Relaxed point defects in CaPbPd6 (P4/mmm)

Each is one defect in a periodic cell, named by the atoms that it adds and removes. Nearby atoms may have rearranged, and its site needn't be the most stable one. Unless it was free, the lattice is the bulk crystal's, which may come from another functional.

One interstitial H atom (Ca2HPb2Pd12), relaxed in r2SCAN with the lattice free:
17
Lattice="4.1061 -0.0002 0 -0.0002 4.1061 0 -0.0001 -0.0001 16.2415" pbc="T T T"
H 1.931 1.926 0.042
Pd 4.1 2.045 0.023
Pd 2.049 4.095 0.023
Pd 2.048 2.044 2.096
Ca 4.099 4.095 2.105
Pd 4.095 2.04 4.159
Pd 2.045 4.091 4.159
Pd 2.043 2.038 6.146
Pb 4.097 4.093 6.129
Pd 4.096 2.04 8.145
Pd 2.044 4.092 8.145
Pd 2.043 2.039 10.144
Pb 4.097 4.093 10.161
Pd 4.096 2.04 12.13
Pd 2.045 4.091 12.13
Pd 2.048 2.044 14.193
Ca 4.099 4.095 14.184
